Relaxed surfaces of Hf4C3N (Pm-3m)

Miller indices refer to the conventional cell with roughly a = 4.6 Å. A slab's termination, or an adsorbate's site, needn't be the most stable one. Unless it was free, the lattice is the bulk crystal's, which may come from another functional.

A (100) slab (9 C, 12 Hf and 3 N atoms), relaxed in r2SCAN with the first 8 atoms held:
24
Lattice="4.6118 0 0 0 4.6118 0 0 0 26.5294" pbc="T T F"
Hf 0 0 12.112
C 2.306 0 12.112
C 0 2.306 12.112
Hf 2.306 2.306 12.112
C 0 0 14.418
Hf 2.306 0 14.418
Hf 0 2.306 14.418
N 2.306 2.306 14.418
C 2.306 0 7.52
C 0 2.306 7.52
Hf 0 0 7.582
Hf 2.306 2.306 7.595
C 0 0 9.778
Hf 2.306 0 9.832
Hf 0 2.306 9.832
N 2.306 2.306 9.783
Hf 0 0 16.689
Hf 2.306 2.306 16.686
C 2.306 0 16.758
C 0 2.306 16.758
Hf 2.306 0 18.93
Hf 0 2.306 18.93
N 2.306 2.306 18.965
C 0 0 19.093
